Relaxed structures: Ibam Ba2ZnAs2(010) on I41/a HfGeO4(001)

1 cell of Ba2ZnAs2(010) on 2 of HfGeO4(001), with [001] along [110]; the film is strained by +4.7% and −0.4% in the plane and −0.8% along its normal. The learned potential PET-MAD placed the film on the substrate, for up to three pairs of terminations. DFT then relaxed up to 6 Å on each side of the interface, with the rest of the substrate held and the rest of the film rigid, and the same atoms of each slab alone.

The interface (16 As, 16 Ba, 14 Ge, 14 Hf, 56 O and 8 Zn atoms), relaxed in r2SCAN+rVV10:
124
Lattice="4.8456 4.8456 0 -4.8456 4.8456 0 0 0 57.6" pbc="T T F"
O 1.048 1.24 6.954
O -1.05 3.604 6.954
O 1.048 6.085 6.954
O -1.05 8.45 6.954
Ge 0 4.843 7.673
Ge 0 9.689 7.673
Hf 2.422 2.421 7.93
Hf 2.422 7.267 7.93
O -3.602 3.966 8.623
O 1.244 3.966 8.623
O -1.242 5.724 8.623
O 3.603 5.724 8.623
O 1.32 1.579 9.645
O -1.321 3.266 9.646
O 1.32 6.425 9.645
O -1.321 8.111 9.646
Ge 0 2.422 10.462
Hf -2.423 4.844 10.457
Hf 2.423 4.844 10.457
Ge 0 7.268 10.462
O -0.841 1.115 11.312
O 0.842 3.731 11.312
O -0.841 5.961 11.312
O 0.842 8.576 11.312
O -1.584 3.724 12.227
O 3.261 3.724 12.227
O -3.261 5.968 12.227
O 1.584 5.968 12.227
Hf 0 0 13.09
Ge -2.423 2.423 13.09
Ge 2.423 2.423 13.09
Hf 0 4.846 13.09
O -1.122 1.584 13.953
O 1.122 3.261 13.953
O -1.122 6.43 13.953
O 1.122 8.107 13.953
O -1.122 4.007 14.84
O 3.724 4.007 14.84
O -3.724 5.684 14.84
O 1.122 5.684 14.84
Hf 0 2.423 15.703
Ge -2.423 4.846 15.703
Ge 2.423 4.846 15.703
Hf 0 7.268 15.703
O -3.261 3.545 16.566
O 1.584 3.545 16.566
O -1.584 6.147 16.566
O 3.261 6.147 16.566
O 0.839 1.301 17.453
O -0.839 3.545 17.453
O 0.839 6.147 17.453
O -0.839 8.39 17.453
Ge 0 0 18.316
Hf -2.423 2.423 18.316
Hf 2.423 2.423 18.316
Ge 0 4.846 18.316
O -3.536 4.014 19.164
O 1.292 4.005 19.182
O -1.291 5.688 19.181
O 3.537 5.679 19.164
O 1.311 1.587 20.089
O -1.305 3.27 20.1
O 1.306 6.426 20.101
O -1.309 8.108 20.089
Ge 0.01 2.44 20.94
Ge -0.007 7.259 20.94
Hf -2.413 4.845 20.954
Hf 2.416 4.852 20.953
O -0.848 1.118 21.732
O 0.849 8.582 21.733
O 0.824 3.756 21.796
O -0.823 5.944 21.795
O 3.269 3.702 22.716
O -3.27 6.002 22.715
O -1.571 3.68 22.894
O 1.571 6.023 22.891
Hf 0 0.007 23.398
Ge 2.422 2.429 23.634
Hf 0 4.854 23.572
Ge -2.425 2.428 23.914
O -1.02 1.39 24.461
O 1.161 3.347 24.456
O -1.159 6.361 24.453
O 1.02 8.315 24.459
Ba 0.218 2.224 26.834
Ba -0.246 7.519 26.828
As -2.122 4.558 27.195
As 2.089 5.195 27.195
Zn -2.44 2.457 28.657
Zn -0.017 4.877 28.665
As -0.256 2.694 30.11
As 0.223 7.065 30.108
Ba 2.652 4.636 30.505
Ba -2.683 5.126 30.506
Ba -0.279 2.724 33.475
Ba 0.252 7.044 33.475
As 2.647 4.624 33.889
As -2.675 5.143 33.89
Zn -0.014 0.041 35.317
Zn 2.409 2.462 35.325
As 0.225 2.205 36.754
As -0.251 7.566 36.753
Ba -2.17 4.622 37.168
Ba 2.145 5.148 37.169
Ba 0.252 2.198 40.14
Ba -0.279 7.57 40.14
As -2.199 4.624 40.554
As 2.171 5.143 40.556
Zn -2.436 2.462 41.99
Zn -0.014 4.887 41.982
As -0.251 2.72 43.418
As 0.225 7.05 43.419
Ba 2.675 4.622 43.833
Ba -2.701 5.148 43.834
Ba -0.29 2.73 46.771
Ba 0.25 7.034 46.771
As 2.647 4.645 47.218
As -2.683 5.124 47.219
Zn -0.021 0.041 48.587
Zn 2.4 2.466 48.584
As 0.228 2.216 50.014
As -0.267 7.554 50.012
Ba -2.254 4.704 50.445
Ba 2.221 5.071 50.448

The strained slab of Ibam Ba2ZnAs2(010) alone (16 As, 16 Ba and 8 Zn atoms), relaxed in r2SCAN+rVV10:
40
Lattice="4.8456 4.8456 0 -4.8456 4.8456 0 0 0 38.4" pbc="T T F"
Ba 0.188 2.341 7.428
Ba -0.198 7.572 7.428
As -2.193 4.728 7.81
As 2.188 5.191 7.809
Zn -2.427 2.538 9.238
Zn -0.001 4.958 9.239
As -0.243 2.775 10.644
As 0.238 7.142 10.643
Ba 2.685 4.7 11.051
Ba -2.682 5.222 11.053
Ba -0.26 2.802 14.026
Ba 0.271 7.122 14.026
As 2.666 4.702 14.44
As -2.656 5.221 14.441
Zn 0.005 0.119 15.868
Zn 2.428 2.541 15.876
As 0.243 2.283 17.305
As -0.232 7.644 17.304
Ba -2.152 4.7 17.719
Ba 2.163 5.226 17.72
Ba 0.271 2.277 20.691
Ba -0.26 7.648 20.692
As -2.18 4.702 21.105
As 2.19 5.221 21.107
Zn -2.418 2.541 22.542
Zn 0.005 4.965 22.533
As -0.232 2.798 23.97
As 0.243 7.129 23.97
Ba 2.694 4.7 24.384
Ba -2.682 5.226 24.385
Ba -0.272 2.809 27.322
Ba 0.269 7.112 27.322
As 2.666 4.723 27.769
As -2.665 5.202 27.77
Zn -0.002 0.12 29.138
Zn 2.419 2.544 29.135
As 0.247 2.294 30.566
As -0.248 7.632 30.563
Ba -2.236 4.783 30.996
Ba 2.24 5.149 30.999
